Relaxed surfaces of IGaMgO6 (P42nm)

Miller indices refer to the conventional cell with roughly a = 4.6 Å, c = 9.0 Å. A slab's termination, or an adsorbate's site, needn't be the most stable one. Unless it was free, the lattice is the bulk crystal's, which may come from another functional.

A (110) slab (8 Ga, 8 I, 8 Mg and 48 O atoms), relaxed in r2SCAN+rVV10:
72
Lattice="6.4696 0 0 0 8.9783 0 0 0 27.7914" pbc="T T F"
O 0 0.048 7.147
O 3.235 3.078 7.75
O 3.235 5.942 7.835
I 0 0.031 8.902
O 1.283 4.435 8.91
I 3.235 4.442 8.914
O 5.187 4.435 8.91
O 1.315 7.576 8.969
O 5.155 7.576 8.969
O 1.233 1.496 9.06
O 5.236 1.496 9.06
Mg 3.235 1.569 9.122
Mg 0 5.987 9.052
Ga 0 3.013 9.212
Ga 3.235 7.329 9.247
O 3.235 3.146 10.323
O 3.235 5.786 10.303
O 3.235 8.931 10.354
O 0 8.933 10.852
O 0 3.1 11.094
O 0 5.899 11.065
Ga 0 7.521 12.203
O 1.978 7.583 12.245
O 4.491 7.583 12.245
O 2.02 1.426 12.26
O 4.449 1.426 12.26
Mg 0 1.451 12.267
Ga 3.235 3.024 12.257
I 0 4.5 12.336
O 1.872 4.462 12.332
O 4.597 4.462 12.332
Mg 3.235 5.955 12.293
I 3.235 8.974 12.274
O 0 5.97 13.494
O 0 3.081 13.569
O 0 8.93 13.632
O 3.235 3.081 14.222
O 3.235 8.93 14.159
O 3.235 5.97 14.297
O 1.214 1.426 15.532
O 5.255 1.426 15.532
Mg 3.235 1.451 15.524
Ga 0 3.024 15.534
O 1.363 4.462 15.459
I 3.235 4.5 15.455
O 5.107 4.462 15.459
Mg 0 5.955 15.499
O 1.257 7.583 15.547
O 5.213 7.583 15.547
I 0 8.974 15.517
Ga 3.235 7.521 15.589
O 3.235 3.1 16.698
O 3.235 5.899 16.726
O 3.235 8.933 16.939
O 0 8.931 17.437
O 0 3.146 17.468
O 0 5.786 17.489
Ga 0 7.329 18.545
Ga 3.235 3.013 18.58
O 2.001 1.496 18.732
O 4.468 1.496 18.732
Mg 0 1.569 18.67
Mg 3.235 5.987 18.739
O 1.92 7.576 18.823
O 4.55 7.576 18.823
I 3.235 0.031 18.89
I 0 4.442 18.878
O 1.952 4.435 18.882
O 4.518 4.435 18.882
O 0 3.078 20.042
O 0 5.942 19.956
O 3.235 0.048 20.644

A (110) slab (12 Ga, 12 I, 12 Mg and 72 O atoms), relaxed in r2SCAN+rVV10 with the first 36 atoms held:
108
Lattice="6.4696 0 0 0 8.9783 0 0 0 34.261" pbc="T T F"
O 3.235 8.942 14.162
O 3.235 3.094 14.253
O 3.235 5.923 14.299
O 1.214 1.434 15.513
O 5.255 1.434 15.513
Mg 3.235 1.476 15.513
Ga 0 3.012 15.513
O 1.351 4.453 15.513
I 3.235 4.485 15.513
O 5.118 4.453 15.513
Mg 0 5.965 15.513
Ga 3.235 7.501 15.513
O 1.26 7.583 15.513
O 5.21 7.583 15.513
I 0 8.975 15.513
O 3.235 5.923 16.727
O 3.235 3.094 16.773
O 3.235 8.942 16.864
O 0 8.942 17.397
O 0 3.094 17.488
O 0 5.923 17.534
O 2.02 1.434 18.748
O 4.449 1.434 18.748
Mg 0 1.476 18.748
Ga 3.235 3.012 18.748
I 0 4.485 18.748
O 1.884 4.453 18.748
O 4.586 4.453 18.748
Mg 3.235 5.965 18.748
Ga 0 7.501 18.748
O 1.975 7.583 18.748
O 4.495 7.583 18.748
I 3.235 8.975 18.748
O 0 3.094 20.008
O 0 5.923 19.962
O 0 8.942 20.099
O 0 0.048 7.151
O 3.235 3.081 7.754
O 3.235 5.942 7.839
I 0 0.034 8.906
O 1.283 4.438 8.913
I 3.235 4.444 8.919
O 5.187 4.438 8.913
O 1.316 7.579 8.973
O 5.153 7.579 8.973
O 1.234 1.498 9.062
O 5.236 1.498 9.062
Mg 3.235 1.572 9.126
Mg 0 5.99 9.057
Ga 0 3.016 9.211
Ga 3.235 7.331 9.248
O 3.235 3.149 10.328
O 3.235 5.79 10.307
O 3.235 8.934 10.359
O 0 8.934 10.854
O 0 3.104 11.091
O 0 5.907 11.07
Ga 0 7.526 12.217
I 3.235 0.001 12.274
O 2.022 1.432 12.263
O 4.448 1.432 12.263
Mg 0 1.455 12.265
Ga 3.235 3.029 12.268
I 0 4.503 12.334
O 1.872 4.46 12.333
O 4.598 4.46 12.333
Mg 3.235 5.951 12.298
O 1.98 7.584 12.253
O 4.489 7.584 12.253
O 0 5.962 13.502
O 0 3.086 13.564
O 0 8.938 13.621
O 3.235 8.938 20.64
O 3.235 3.086 20.697
O 3.235 5.962 20.759
O 1.363 4.46 21.928
I 3.235 4.503 21.927
O 5.107 4.46 21.928
I 0 0.001 21.987
O 1.213 1.432 21.998
O 5.256 1.432 21.998
Mg 3.235 1.455 21.996
Ga 0 3.029 21.993
Mg 0 5.951 21.963
Ga 3.235 7.526 22.044
O 1.254 7.584 22.008
O 5.215 7.584 22.008
O 3.235 3.104 23.17
O 3.235 5.907 23.191
O 3.235 8.934 23.407
O 0 3.149 23.933
O 0 8.934 23.902
O 0 5.79 23.954
Ga 0 7.331 25.013
Mg 0 1.572 25.135
Ga 3.235 3.016 25.05
O 2.001 1.498 25.199
O 4.468 1.498 25.199
Mg 3.235 5.99 25.204
I 0 4.444 25.342
O 1.952 4.438 25.348
O 4.518 4.438 25.348
O 1.918 7.579 25.288
O 4.551 7.579 25.288
I 3.235 0.034 25.355
O 0 5.942 26.422
O 0 3.081 26.507
O 3.235 0.048 27.11
